Relaxed structures from a DFT study of interstitial Li at the threading screw (c-type) dislocation in GaN (P63mc)

They can include metastable forms and reference structures, such as a clean host or a free molecule. Learned potentials proposed many of the starting structures, and made any amorphous part.

The defect in the dipole's cell (Ga336LiN336, net moment 1 μB), relaxed in r2SCAN:
673
Lattice="17.5781 -19.2567 2.5678 20.6375 19.2567 -2.5087 0 0 10.3674" pbc="T T T"
N 16.97 10.528 -1.352
N 15.383 13.293 -1.418
N 23.317 10.559 -1.3
N 24.897 13.328 -1.288
N 20.145 10.545 -1.248
N 18.552 13.304 -1.202
N 21.725 13.32 -1.164
N 20.117 16.082 -0.955
N 23.292 16.092 -0.99
Ga 13.752 8.692 -0.93
Ga 26.525 8.728 -0.872
Ga 15.348 11.447 -0.82
Ga 15.347 5.945 -0.665
Ga 24.929 5.982 -0.663
Ga 16.944 8.697 -0.693
Ga 23.333 8.724 -0.661
Ga 24.926 11.476 -0.726
Ga 20.139 8.712 -0.6
Ga 18.539 11.452 -0.629
Ga 21.733 11.467 -0.599
Ga 16.936 14.2 -0.594
Ga 18.544 5.96 -0.512
Ga 21.737 5.974 -0.509
Ga 20.128 14.209 -0.469
Ga 23.321 14.221 -0.509
Ga 16.955 3.211 -0.33
Ga 20.147 3.223 -0.279
Ga 23.331 3.24 -0.341
Ga 18.514 16.955 -0.257
N 4.246 3.237 -0.247
Ga 21.702 16.963 -0.227
Ga 12.196 0.462 0.02
Ga 15.384 0.467 -0.009
Ga 18.566 0.47 0.003
Ga 21.732 0.481 0.011
Ga 24.865 0.51 -0.016
N 7.493 3.225 0.059
N 32.849 3.327 0.062
N 9.261 0.388 0.235
Ga 2.63 2.285 0.237
Ga 23.377 -2.271 0.371
Ga 5.826 2.284 0.355
Ga 34.443 2.274 0.414
Ga 13.825 -2.28 0.485
Li 30.195 0.568 0.509
N 9.053 5.943 0.497
N 31.233 5.993 0.53
Ga 26.553 -2.264 0.593
N 29.563 3.267 0.736
N 10.621 8.695 0.684
Ga 24.974 -5.033 0.768
N 8.946 -3.142 0.782
N 10.739 3.209 0.804
N 29.654 8.746 0.762
N 7.43 -5.922 0.928
Ga 12.244 -5.017 0.917
Ga 10.633 -2.24 0.942
Ga 9.05 2.382 0.871
Ga 7.394 5.027 0.871
Ga 32.917 5.114 0.906
Ga 31.34 2.605 1.004
N 12.223 5.938 0.964
N 28.041 5.998 0.956
N 13.794 8.689 1.026
N 31.371 -3.168 1.095
Ga 8.987 7.772 1.142
N 26.479 8.745 1.083
N 15.393 11.433 1.133
Ga 10.651 -7.763 1.158
Ga 28.148 -5.021 1.158
N 24.897 11.501 1.229
N 5.812 -3.163 1.319
N 15.374 5.915 1.291
N 24.901 5.959 1.292
N 16.967 8.681 1.261
N 23.314 8.721 1.293
N 18.557 11.455 1.324
Ga 29.741 -7.8 1.424
Ga 9.062 -4.98 1.371
N 13.801 3.133 1.434
N 26.489 3.183 1.356
Ga 10.584 5.019 1.386
Ga 29.683 5.096 1.379
N 18.554 5.929 1.442
N 21.731 5.945 1.445
N 20.141 8.701 1.353
N 21.727 11.478 1.355
N 16.983 14.213 1.358
N 23.309 14.253 1.445
Ga 7.478 -7.766 1.511
N 34.524 -3.18 1.493
Ga 29.731 -2.228 1.506
Ga 12.165 7.78 1.526
N 20.141 14.233 1.484
Ga 31.329 -5.039 1.641
N 16.973 3.162 1.627
N 23.332 3.183 1.616
Ga 28.105 7.83 1.573
Ga 13.759 10.528 1.628
N 7.161 -0.371 1.666
N 28.215 0.374 1.674
N 20.154 3.177 1.677
Ga 26.519 10.577 1.729
N 18.556 16.993 1.696
N 21.716 17.001 1.727
Ga 5.875 -5.029 1.79
N 4.162 -0.391 1.808
N 32.885 -0.37 1.84
Ga 26.524 5.065 1.841
Ga 15.349 7.777 1.829
Ga 15.371 13.249 1.814
Ga 7.395 -2.252 1.893
N 1.022 -0.409 1.854
N 36.07 -0.407 1.912
N 15.413 0.394 1.947
N 24.966 0.416 1.945
Ga 28.113 2.316 1.885
Ga 13.753 5.023 1.862
Ga 24.929 7.815 1.861
Ga 16.953 10.521 1.878
Ga 23.334 10.56 1.93
Ga 24.927 13.322 1.941
N 29.512 -0.282 2.024
N 12.25 0.288 1.975
N 18.588 0.417 1.959
N 21.771 0.425 1.968
Ga 18.546 7.786 1.991
Ga 21.74 7.802 2.003
Ga 20.143 10.541 1.982
Ga 18.547 13.278 2.026
Ga 32.905 -2.29 2.114
Ga 12.23 2.218 2.051
Ga 16.951 5.038 2.092
Ga 23.337 5.059 2.09
Ga 21.734 13.3 2.065
Ga 4.247 -2.28 2.19
N 2.618 2.35 2.193
Ga 20.146 5.049 2.161
Ga 23.322 16.057 2.237
N 15.393 -16.027 2.335
N 18.607 -16.024 2.261
N 17.017 -2.335 2.278
N 20.208 -2.326 2.257
N 23.41 -2.326 2.33
Ga 8.804 0.343 2.31
Ga 15.381 2.287 2.314
Ga 24.937 2.316 2.286
N 5.804 2.378 2.305
Ga 20.13 16.038 2.272
N 13.837 -2.359 2.436
Ga 18.564 2.299 2.394
Ga 21.751 2.308 2.395
N 34.428 2.365 2.38
N 17.008 -13.285 2.52
N 20.214 -13.287 2.517
N 18.616 -5.068 2.485
N 21.812 -5.067 2.527
N 18.613 -10.547 2.614
N 17.018 -7.804 2.637
N 20.215 -7.808 2.617
N 15.421 -5.075 2.59
N 26.64 -2.35 2.568
Ga 2.599 0.46 2.592
Ga 5.715 0.472 2.587
N 23.425 -13.295 2.691
N 13.825 -13.242 2.684
N 21.816 -10.551 2.684
N 15.419 -10.531 2.7
N 23.413 -7.808 2.748
N 25.007 -5.061 2.723
Ga 17.005 -0.452 2.699
Ga 20.18 -0.446 2.699
Ga 23.363 -0.437 2.722
Ga 26.551 -0.443 2.733
Ga 34.491 0.447 2.678
Ga 37.656 0.451 2.67
Ga 31.456 0.696 2.684
Ga 17.013 -16.977 2.814
N 13.817 -7.806 2.809
Ga 13.845 -0.457 2.753
N 8.965 2.269 2.828
N 7.423 5.056 2.825
N 25.016 -10.56 2.91
N 12.206 -10.521 2.937
N 12.233 -5.085 2.869
N 10.679 -2.42 2.902
N 31.221 2.622 2.939
N 32.875 5.142 2.862
N 26.601 -7.812 3.021
Ga 18.616 -3.199 2.977
Ga 21.8 -3.194 3.007
Ga 4.201 3.209 2.98
Ga 18.611 -14.223 3.071
N 10.611 -7.762 3.115
N 28.201 -5.077 3.115
Ga 15.444 -3.206 3.07
Ga 10.716 -0.533 3.108
N 9.032 7.759 3.1
Ga 15.427 -14.22 3.152
Ga 21.794 -14.224 3.151
Ga 20.204 -11.468 3.245
Ga 17.031 -5.954 3.208
Ga 20.209 -5.953 3.18
Ga 24.995 -3.179 3.169
Ga 17.022 -11.466 3.252
Ga 18.617 -8.71 3.262
Ga 21.797 -8.712 3.321
Ga 23.389 -5.951 3.301
N 9.01 -4.986 3.332
Ga 7.377 3.176 3.272
N 10.629 4.966 3.347
N 29.615 5.102 3.333
Ga 23.385 -11.474 3.401
Ga 13.847 -11.431 3.415
Ga 15.439 -8.703 3.355
N 29.787 -7.809 3.381
Ga 13.855 -5.965 3.393
Ga 12.302 -3.235 3.37
Ga 32.944 3.293 3.363
Ga 24.974 -8.721 3.528
N 7.432 -7.747 3.468
N 29.93 -2.477 3.452
N 12.207 7.745 3.484
N 28.062 7.824 3.529
Ga 12.242 -8.688 3.589
Ga 26.557 -5.964 3.584
N 31.419 -5.095 3.592
N 13.795 10.518 3.584
Ga 10.653 -11.437 3.718
Ga 10.656 -5.924 3.738
N 5.844 -4.977 3.748
Ga 28.194 -3.246 3.67
Ga 8.98 5.919 3.722
N 26.486 10.576 3.684
N 27.979 2.282 3.825
N 13.799 4.981 3.819
N 26.466 5.051 3.797
Ga 31.292 5.978 3.752
N 15.381 7.757 3.784
N 24.898 7.806 3.815
N 16.972 10.525 3.831
N 15.386 13.286 3.766
Ga 9.063 -8.68 3.921
Ga 28.152 -8.722 3.853
N 7.428 -2.17 3.851
N 18.558 7.773 3.944
Ga 10.574 8.69 3.912
N 20.146 10.544 3.935
N 23.316 10.562 3.884
N 24.896 13.332 3.896
Ga 29.755 -5.977 4.003
Ga 9.079 -3.16 3.986
N 12.243 2.175 3.996
Ga 10.565 3.134 3.997
Ga 29.623 3.285 3.973
N 16.97 5.008 4.047
N 23.309 5.037 4.043
N 21.73 7.791 3.956
Ga 29.702 8.738 3.99
N 18.557 13.298 3.978
N 21.726 13.32 4.02
N 33.005 -2.278 4.057
N 4.254 -2.232 4.145
Ga 29.759 -0.669 4.061
N 20.144 5.024 4.115
Ga 7.477 -5.923 4.156
N 24.879 2.283 4.238
Ga 12.156 5.926 4.191
Ga 28.096 6.007 4.2
N 20.121 16.078 4.228
N 23.293 16.093 4.193
Ga 31.405 -3.311 4.348
N 15.385 2.246 4.268
N 18.561 2.264 4.348
N 21.731 2.274 4.348
Ga 13.752 8.69 4.254
Ga 26.516 8.744 4.315
Ga 15.349 11.442 4.365
Ga 5.895 -3.174 4.544
N 2.645 0.5 4.545
N 5.847 0.534 4.519
Ga 15.346 5.944 4.519
Ga 24.92 5.99 4.522
Ga 16.944 8.696 4.491
Ga 23.329 8.728 4.523
Ga 24.923 11.482 4.459
N 31.342 0.411 4.608
N 34.517 0.492 4.63
N 37.678 0.492 4.624
Ga 26.506 3.257 4.589
Ga 20.138 8.711 4.583
Ga 18.541 11.449 4.554
Ga 21.732 11.467 4.585
Ga 16.943 14.19 4.587
Ga 34.535 -3.243 4.716
N 13.776 -0.507 4.709
N 16.977 -0.49 4.653
N 20.157 -0.483 4.653
N 23.31 -0.483 4.674
N 26.395 -0.489 4.686
Ga 13.744 3.197 4.657
Ga 18.543 5.959 4.672
Ga 21.734 5.975 4.675
Ga 20.129 14.207 4.715
Ga 23.321 14.223 4.675
N 17.004 -16.915 4.771
Ga 23.326 3.241 4.844
N 18.599 -3.225 4.932
Ga 7.505 -0.403 4.905
Ga 28.012 0.502 4.888
N 4.249 3.237 4.936
Ga 16.954 3.211 4.854
Ga 20.145 3.223 4.906
Ga 18.519 16.947 4.93
N 18.607 -14.175 5.025
N 15.393 -3.228 5.026
N 21.801 -3.227 4.963
Ga 4.257 -0.45 5.042
Ga 32.923 -0.524 5.033
Ga 21.703 16.962 4.957
N 15.41 -14.172 5.108
N 21.801 -14.17 5.104
N 20.211 -5.966 5.134
N 25.005 -3.231 5.128
Ga 1.058 -0.464 5.084
Ga 36.092 -0.48 5.142
N 10.463 -0.404 5.089
N 17.01 -11.438 5.205
N 20.209 -11.441 5.198
N 18.611 -8.702 5.215
N 17.007 -5.96 5.162
Ga 12.197 0.462 5.204
Ga 15.384 0.468 5.175
Ga 18.567 0.47 5.187
Ga 21.736 0.481 5.194
Ga 24.877 0.51 5.165
N 7.494 3.225 5.242
N 15.411 -8.689 5.309
N 21.813 -8.71 5.274
N 13.798 -5.954 5.349
N 23.414 -5.973 5.257
N 12.167 -3.2 5.333
N 32.865 3.241 5.297
N 23.409 -11.456 5.354
N 13.817 -11.41 5.369
N 9.261 0.388 5.419
Ga 2.634 2.285 5.421
Ga 18.603 -16.051 5.488
N 12.202 -8.685 5.546
N 25.011 -8.73 5.484
N 26.609 -5.979 5.541
Ga 17.008 -2.282 5.508
Ga 20.194 -2.279 5.485
Ga 5.827 2.283 5.539
Ga 15.422 -16.055 5.553
N 28.225 -3.212 5.619
Ga 23.377 -2.27 5.554
Ga 34.492 2.25 5.614
Ga 17.021 -13.298 5.749
Ga 20.197 -13.298 5.746
N 10.612 -11.435 5.674
N 10.591 -5.925 5.697
Ga 18.613 -5.032 5.715
Ga 13.825 -2.279 5.669
N 9.052 5.94 5.681
N 31.242 5.971 5.709
Ga 18.613 -10.542 5.845
N 28.199 -8.738 5.81
Ga 20.206 -7.788 5.847
Ga 15.428 -5.032 5.82
Ga 21.796 -5.033 5.756
Ga 26.553 -2.261 5.765
Ga 13.863 -13.257 5.924
Ga 23.377 -13.308 5.918
Ga 15.439 -10.526 5.934
Ga 21.794 -10.547 5.913
N 9.021 -8.684 5.877
Ga 17.025 -7.782 5.869
Ga 31.285 2.268 5.876
N 29.599 3.212 5.91
N 10.62 8.689 5.867
N 29.661 8.736 5.947
Ga 13.838 -7.779 6.04
Ga 23.389 -7.795 5.977
N 29.795 -5.967 5.961
Ga 24.974 -5.033 5.95
N 8.946 -3.14 5.966
N 10.739 3.208 5.988
Ga 24.978 -10.565 6.138
N 7.43 -5.918 6.112
Ga 12.244 -5.015 6.101
Ga 10.633 -2.239 6.126
Ga 9.05 2.381 6.055
Ga 7.394 5.025 6.055
Ga 32.894 5.047 6.098
N 12.223 5.936 6.148
Ga 12.245 -10.524 6.166
Ga 26.563 -7.803 6.248
N 28.075 5.966 6.156
N 13.795 8.685 6.21
Ga 10.652 -7.758 6.342
Ga 28.14 -5.039 6.339
N 31.397 -3.187 6.275
Ga 8.986 7.768 6.326
N 26.489 8.733 6.27
N 15.394 11.424 6.318
N 16.968 8.677 6.445
N 24.902 11.497 6.414
N 5.813 -3.161 6.503
N 26.509 3.164 6.547
N 15.374 5.913 6.475
N 24.911 5.951 6.477
N 20.145 8.697 6.537
N 23.319 8.717 6.477
N 18.562 11.446 6.507
N 21.73 11.476 6.539
N 16.994 14.186 6.539
Ga 29.742 -7.802 6.609
Ga 9.063 -4.977 6.556
Ga 29.707 -2.286 6.622
N 13.801 3.132 6.618
Ga 10.584 5.018 6.57
Ga 29.723 5.028 6.561
N 18.556 5.927 6.626
N 21.736 5.942 6.629
N 23.311 14.252 6.629
Ga 7.476 -7.761 6.696
N 34.541 -3.196 6.668
Ga 12.165 7.778 6.71
N 20.143 14.231 6.669
Ga 31.332 -5.047 6.837
N 7.161 -0.37 6.85
N 16.974 3.162 6.811
N 23.337 3.18 6.801
Ga 28.118 7.809 6.757
Ga 13.759 10.524 6.812
N 28.215 0.346 6.853
N 20.156 3.176 6.861
Ga 26.524 10.569 6.913
N 18.55 16.988 6.884
N 21.714 17.001 6.911
Ga 5.875 -5.027 6.974
N 1.024 -0.41 7.039
N 4.163 -0.39 6.992
N 32.926 -0.413 6.978
Ga 13.753 5.022 7.046
Ga 26.536 5.05 7.022
Ga 15.35 7.775 7.013
Ga 24.935 7.808 7.044
Ga 15.373 13.243 6.996
Ga 7.396 -2.251 7.077
N 36.073 -0.417 7.102
N 29.498 -0.343 7.145
N 15.413 0.393 7.131
N 18.587 0.417 7.142
N 24.961 0.409 7.127
Ga 28.149 2.284 7.053
Ga 16.954 10.517 7.062
Ga 23.337 10.557 7.114
Ga 24.929 13.319 7.125
N 12.25 0.287 7.159
N 21.769 0.423 7.151
Ga 12.23 2.217 7.235
Ga 18.548 7.784 7.175
Ga 21.743 7.799 7.187
Ga 20.146 10.536 7.167
Ga 18.554 13.266 7.211
Ga 21.736 13.299 7.249
Ga 32.925 -2.322 7.294
Ga 16.952 5.037 7.276
Ga 20.149 5.048 7.345
Ga 23.342 5.056 7.274
N 18.614 -16.023 7.443
Ga 4.247 -2.279 7.374
N 20.205 -2.327 7.441
N 2.62 2.35 7.377
Ga 23.321 16.057 7.421
N 15.408 -16.024 7.512
N 17.016 -2.336 7.462
N 23.403 -2.329 7.514
Ga 8.804 0.343 7.495
Ga 15.382 2.286 7.498
Ga 24.945 2.309 7.468
N 5.805 2.378 7.489
Ga 20.129 16.038 7.456
N 13.837 -2.36 7.62
Ga 18.565 2.298 7.578
Ga 21.754 2.306 7.579
N 34.457 2.333 7.572
N 17.007 -13.286 7.704
N 20.214 -13.287 7.7
N 18.614 -5.07 7.669
N 21.807 -5.068 7.71
N 26.624 -2.371 7.743
N 18.611 -10.548 7.798
N 17.015 -7.807 7.822
N 20.213 -7.809 7.8
N 15.42 -5.077 7.774
Ga 31.371 0.428 7.775
Ga 2.599 0.46 7.777
Ga 5.715 0.473 7.771
N 13.808 -13.272 7.877
N 23.424 -13.298 7.874
N 21.815 -10.553 7.868
N 15.412 -10.541 7.887
N 23.409 -7.813 7.931
N 24.998 -5.07 7.906
Ga 13.845 -0.458 7.937
Ga 17.004 -0.453 7.883
Ga 26.545 -0.46 7.893
Ga 20.179 -0.447 7.883
Ga 23.36 -0.44 7.906
Ga 34.481 0.425 7.869
Ga 37.655 0.449 7.853
N 31.261 2.338 7.894
Ga 17.024 -16.976 7.997
N 13.816 -7.809 7.993
N 8.965 2.269 8.012
N 7.422 5.056 8.008
N 32.855 5.077 8.044
N 25.012 -10.568 8.093
N 12.206 -10.529 8.122
N 12.233 -5.087 8.053
N 10.679 -2.42 8.086
N 26.591 -7.833 8.203
Ga 18.614 -3.201 8.161
Ga 21.795 -3.196 8.191
Ga 4.202 3.209 8.164
Ga 15.428 -14.225 8.338
Ga 18.611 -14.223 8.255
Ga 21.793 -14.226 8.334
N 10.612 -7.765 8.299
N 28.17 -5.136 8.294
Ga 15.444 -3.207 8.254
Ga 10.716 -0.534 8.292
N 9.032 7.76 8.284
Ga 17.021 -11.468 8.436
Ga 20.203 -11.469 8.429
Ga 18.615 -8.712 8.446
Ga 17.029 -5.956 8.393
Ga 20.206 -5.954 8.364
Ga 24.982 -3.187 8.352
Ga 15.435 -8.71 8.54
Ga 21.794 -8.714 8.505
Ga 23.381 -5.955 8.484
N 9.011 -4.988 8.516
N 29.853 -2.645 8.536
Ga 7.377 3.176 8.456
Ga 32.873 3.186 8.455
N 10.629 4.966 8.531
N 29.657 5.003 8.52
Ga 13.838 -11.452 8.6
Ga 23.382 -11.478 8.584
N 29.785 -7.821 8.564
Ga 13.855 -5.968 8.577
Ga 12.302 -3.236 8.554
Ga 24.966 -8.732 8.713
N 7.435 -7.751 8.653
N 12.207 7.745 8.668
N 28.077 7.791 8.712
Ga 12.242 -8.695 8.774
Ga 26.533 -5.994 8.772
N 31.416 -5.114 8.785
Ga 28.132 -3.317 8.848
N 13.794 10.52 8.768
Ga 10.656 -11.458 8.9
Ga 10.656 -5.927 8.922
N 5.845 -4.979 8.932
Ga 8.98 5.919 8.906
Ga 31.298 5.948 8.935
N 26.491 10.564 8.867
Ga 28.149 -8.729 9.036
N 7.428 -2.17 9.035
N 27.998 2.239 9.015
N 13.799 4.982 9.003
N 26.474 5.033 8.975
N 15.381 7.757 8.968
N 24.903 7.798 8.998
Ga 9.066 -8.688 9.104
Ga 29.608 -0.868 9.091
Ga 29.7 3.16 9.134
N 18.558 7.774 9.128
N 21.732 7.79 9.139
Ga 10.574 8.691 9.095
Ga 29.748 -5.989 9.185
Ga 9.079 -3.162 9.17
N 33.022 -2.354 9.231
N 12.243 2.175 9.18
Ga 10.565 3.134 9.181
N 16.971 5.008 9.23
N 23.314 5.036 9.227
Ga 29.705 8.725 9.173
Ga 7.478 -5.926 9.339
N 4.254 -2.233 9.329
N 20.145 5.024 9.298
N 24.887 2.277 9.42
Ga 12.156 5.926 9.375
Ga 28.118 5.963 9.37
Ga 31.377 -3.309 9.518
N 15.385 2.245 9.452
N 18.562 2.264 9.532
N 21.733 2.273 9.532
N 31.262 -0.055 9.564
Ga 5.895 -3.174 9.728
N 2.639 0.5 9.729
N 5.845 0.534 9.703
N 16.976 -0.49 9.837
N 20.155 -0.484 9.837
N 34.464 0.481 9.826
N 37.662 0.491 9.808
Ga 13.744 3.197 9.84
Ga 26.523 3.245 9.766
Ga 34.541 -3.275 9.901
N 13.776 -0.507 9.893
N 23.304 -0.485 9.858
N 26.362 -0.512 9.862
N 17.008 -16.918 9.955
Ga 27.96 0.461 10.039
N 18.598 -3.226 10.116
N 21.8 -3.228 10.147
Ga 7.503 -0.404 10.088
N 18.606 -14.176 10.209
N 15.392 -3.229 10.21
Ga 32.89 -0.573 10.217
Ga 4.253 -0.45 10.226
N 15.409 -14.182 10.293
N 21.801 -14.17 10.288
N 17.006 -5.963 10.346
N 20.21 -5.967 10.318
N 25.005 -3.234 10.314
Ga 1.049 -0.463 10.266
Ga 36.069 -0.477 10.322
N 10.463 -0.405 10.273
N 17.008 -11.441 10.39
N 20.208 -11.441 10.382
N 18.61 -8.704 10.399
N 23.413 -5.974 10.441
N 23.409 -11.456 10.538
N 15.407 -8.698 10.493
N 21.812 -8.71 10.458
N 13.797 -5.958 10.533
N 12.166 -3.202 10.517
N 13.809 -11.434 10.552
Ga 15.423 -16.064 10.745
Ga 18.603 -16.053 10.672
N 12.201 -8.695 10.73
N 25.012 -8.729 10.669
N 26.611 -5.975 10.731
Ga 17.007 -2.282 10.691
Ga 20.193 -2.28 10.669
N 28.237 -3.191 10.816
Ga 17.017 -13.301 10.933
Ga 20.196 -13.298 10.93
N 10.612 -11.461 10.857
N 10.591 -5.93 10.881
Ga 18.612 -5.033 10.899
Ga 21.796 -5.034 10.94
Ga 18.611 -10.544 11.028
N 28.198 -8.738 10.994
Ga 20.205 -7.789 11.031
Ga 15.427 -5.034 11.004
Ga 13.843 -13.293 11.096
Ga 23.377 -13.308 11.102
Ga 15.431 -10.538 11.115
Ga 21.794 -10.548 11.097
N 9.022 -8.695 11.06
Ga 17.022 -7.786 11.052
N 29.791 -5.966 11.143
Ga 13.836 -7.784 11.223
Ga 23.389 -7.795 11.161
Ga 24.978 -10.563 11.322
Ga 12.243 -10.537 11.347
Ga 26.566 -7.799 11.434
